Relaxed surfaces of ZnAg2In2S5 (C2221)

Miller indices refer to the conventional cell with roughly a = 27.9 Å, b = 5.8 Å, c = 5.8 Å. A slab's termination, or an adsorbate's site, needn't be the most stable one. Unless it was free, the lattice is the bulk crystal's, which may come from another functional.

A (011) slab (24 Ag, 24 In, 60 S and 12 Zn atoms), relaxed in r2SCAN:
120
Lattice="8.136 0 0 0 28.4022 0 0 0 24.6663" pbc="T T F"
S 4.154 0.289 6.614
S 8.121 17.095 6.629
S 4.085 11.172 6.808
S 0.009 6.215 6.999
S 8.126 0.117 7.238
S 4.11 16.926 7.221
S 0.054 22.49 7.192
S 4.091 22.522 7.22
S 4.038 6.016 7.426
S 0.017 11.109 7.425
In 6.219 18.065 7.639
Ag 2.208 1.241 7.731
In 6.014 1.242 7.72
Ag 1.917 18.137 7.696
In 2.182 12.173 7.785
In 2.055 23.638 7.796
Ag 6.157 23.758 7.8
Zn 1.923 6.94 7.95
Zn 6.191 6.876 7.907
Ag 5.941 12.318 7.906
Ag 8.121 15.879 8.798
Ag 4.165 27.433 8.765
Ag 0.08 4.815 9.059
Ag 4.09 10.112 9.081
S 6.162 19.997 9.141
Zn 4.144 21.257 9.143
S 2.187 25.72 9.064
S 6.166 3.16 9.238
S 1.977 14.192 9.167
Zn 0.024 21.274 9.155
In 0.083 27.035 9.201
In 4.043 15.561 9.27
S 2.078 20.048 9.294
S 6.117 25.72 9.323
S 2.011 3.09 9.406
In 4.055 4.478 9.357
In 8.086 9.809 9.509
S 6.148 14.246 9.458
S 6.041 8.433 9.593
S 2.062 8.497 9.641
Ag 2.12 24.077 11.044
S 0.018 22.606 11.145
S 4.193 22.572 11.134
S 0.074 0.057 11.246
S 4.037 0.075 11.174
Ag 6.133 1.541 11.218
S 0.139 17.037 11.18
Ag 6.179 18.496 11.223
In 6.158 24.105 11.233
Ag 2.056 12.825 11.318
S 4.067 17.063 11.266
In 2.097 18.564 11.284
In 2.046 1.55 11.37
S 0.01 5.902 11.439
S 4.088 5.861 11.443
S 4.145 11.331 11.398
S -0.001 11.314 11.491
In 6.149 12.801 11.496
Zn 2.064 7.131 11.555
Zn 6.098 7.128 11.553
Zn 0.068 21.332 13.112
Zn 4.17 21.329 13.114
S 2.122 20.103 13.228
S 6.18 20.062 13.224
S 2.133 25.516 13.175
In 4.119 27.002 13.171
In 0.086 15.751 13.296
S 6.123 25.532 13.268
Ag 0.076 27.026 13.348
S 6.2 2.862 13.4
Ag 4.089 4.295 13.444
In 0.035 4.363 13.382
In 4.109 9.904 13.433
S 2.058 14.258 13.421
Ag 4.135 15.742 13.448
S 1.993 2.836 13.487
S 2.114 8.405 13.521
S 6.075 8.371 13.533
S 6.231 14.276 13.492
Ag 0.012 9.876 13.622
S 0.07 22.698 15.025
S 4.226 22.634 15.073
S 4.12 0.045 15.208
In 2.182 24.01 15.157
S 4.151 11.519 15.344
S 0.121 17.291 15.26
In 6.212 18.679 15.309
In 6.224 1.36 15.396
S 0.053 5.847 15.373
S 4.102 17.361 15.428
S 4.106 5.796 15.526
Zn 2.107 7.072 15.511
Zn 6.124 7.056 15.524
In 2.049 12.834 15.466
S 0.155 28.393 15.5
S 8.081 11.519 15.603
Ag 2.052 19.016 15.607
Ag 6.178 24.313 15.586
Ag 2.147 1.678 15.868
Ag 6.103 13.232 15.901
Zn 0.209 21.141 16.717
Zn 4.077 21.078 16.759
Ag 4.327 26.519 16.761
In 0.077 9.437 16.87
Ag 4.111 9.557 16.866
In 4.254 15.443 16.946
Ag 8.059 15.443 16.935
In 8.086 26.374 16.882
Ag 0.214 3.936 16.971
In 4.049 3.864 17.027
S 6.23 20.217 17.241
S 2.114 25.31 17.242
S 6.158 2.725 17.445
S 6.176 8.321 17.447
S 2.141 14.318 17.429
S 2.078 8.289 17.474
S 2.123 20.417 17.668
S 6.183 25.373 17.858
S 2.146 2.894 18.038
S 6.114 14.49 18.052

A (401) slab (12 Ag, 12 In, 30 S and 6 Zn atoms), relaxed in r2SCAN with the first 22 atoms held:
60
Lattice="5.7332 0 0 -2.8666 18.3021 0 0 0 27.6203" pbc="T T F"
S 4.308 2.247 11.462
Ag 0 4.34 11.679
S 4.232 6.373 11.887
Ag 0 8.405 12.095
S -1.425 10.498 12.312
In 0 12.513 12.475
S -1.387 14.561 12.641
Zn 0 16.45 12.994
S -1.479 18.279 13.338
Ag 2.867 2.03 13.557
S 1.425 4.126 13.773
In 2.867 6.135 13.94
S 1.501 8.194 14.127
In 2.867 10.252 14.313
S 1.425 12.261 14.48
Ag 2.867 14.357 14.696
S 1.387 16.41 14.915
Zn 2.867 18.239 15.259
S 4.346 1.826 15.612
In 0 3.874 15.778
S 4.308 5.889 15.941
Ag 0 7.982 16.158
S 3.873 2.749 7.092
Ag -0.081 1.465 7.922
S 4.314 6.887 7.86
Ag -0.417 4.511 8.032
S -1.18 11.011 7.957
In -0.319 8.897 8.642
S -1.746 14.608 8.678
Zn -0.401 12.866 9.041
S 1.529 0.397 9.289
In 2.974 2.47 9.344
Ag -0.27 16.322 9.493
S 1.491 4.493 9.635
In 2.852 6.516 9.82
Ag 3.08 10.808 10.001
S 1.604 8.669 10.101
S 1.415 12.734 10.46
Zn 2.907 14.647 10.689
S 1.507 16.511 11.158
In 0.033 0.268 11.285
S -1.495 10.053 16.367
Ag 0.244 11.894 16.73
S -1.291 14.036 16.701
In -0.026 16.194 16.958
S -1.428 18.19 17.126
Zn 2.908 1.736 17.56
S 1.434 3.628 17.782
S 1.632 7.694 18.122
In 2.524 13.83 18.158
Ag 3.08 5.56 18.282
In 2.922 9.822 18.491
Ag 2.399 18.051 18.744
S 1.48 11.797 18.918
S 1.343 15.776 18.98
Zn -0.371 3.444 19.206
S 4.035 1.684 19.536
In -0.301 7.44 19.597
S 4.597 5.306 20.275
S -1.255 9.502 20.328

A (310) slab (12 Ag, 12 In, 30 S and 6 Zn atoms), relaxed in r2SCAN:
60
Lattice="5.7727 0 0 0 16.602 0 0 0 29.4339" pbc="T T F"
S 1.055 13.941 7.376
Ag 2.808 15.344 8.046
S 4.648 3.47 8.153
Ag 2.435 12.216 8.468
S 1.434 9.86 8.569
S 1.505 5.838 9.187
Zn 5.548 1.814 9.262
S 4.405 16.396 9.434
In 2.539 7.964 9.607
In 0.126 14.387 9.584
In 3.032 3.971 9.848
S 4.362 12.448 10.045
S 1.651 1.952 10.54
In 5.741 10.473 10.466
S 4.49 8.368 10.985
Zn 2.905 0.082 11.247
Ag 0.261 6.25 11.326
S 1.418 14.92 11.659
S 4.27 4.52 11.975
Ag 2.908 12.901 12.088
Ag 0.014 2.532 12.4
S 1.391 10.88 12.472
Ag 2.928 8.898 12.927
S 4.37 0.467 13.05
S 1.446 6.896 13.499
Zn 0.008 15.237 13.528
In 2.905 4.947 13.982
S 4.376 13.42 14.093
S 1.486 2.972 14.476
In 0.015 11.412 14.463
In 2.902 1.004 14.971
S 4.372 9.444 14.958
S 1.49 15.598 15.341
In 0.019 7.468 15.452
S 4.332 5.52 15.935
Zn 2.895 13.781 15.906
S 1.484 11.949 16.383
Ag 0.042 3.517 16.507
S 4.277 1.535 16.962
Ag 2.9 9.883 17.034
Ag 0.021 16.116 17.346
S 1.384 7.896 17.459
S 4.305 14.097 17.775
Ag 3.148 6.166 18.108
Zn 0.019 12.333 18.187
S 1.604 4.047 18.449
S 4.537 10.464 18.894
In 2.855 1.943 18.968
S 1.476 16.57 19.389
In 0.146 8.445 19.586
In 5.425 4.451 19.827
In 3.012 14.631 19.85
S 1.518 12.622 20
S 4.392 6.577 20.246
Zn 2.662 10.602 20.172
S 4.321 2.556 20.865
Ag 5.321 0.199 20.966
S 1.762 8.945 21.281
Ag 5.694 13.674 21.388
S 3.941 15.077 22.058
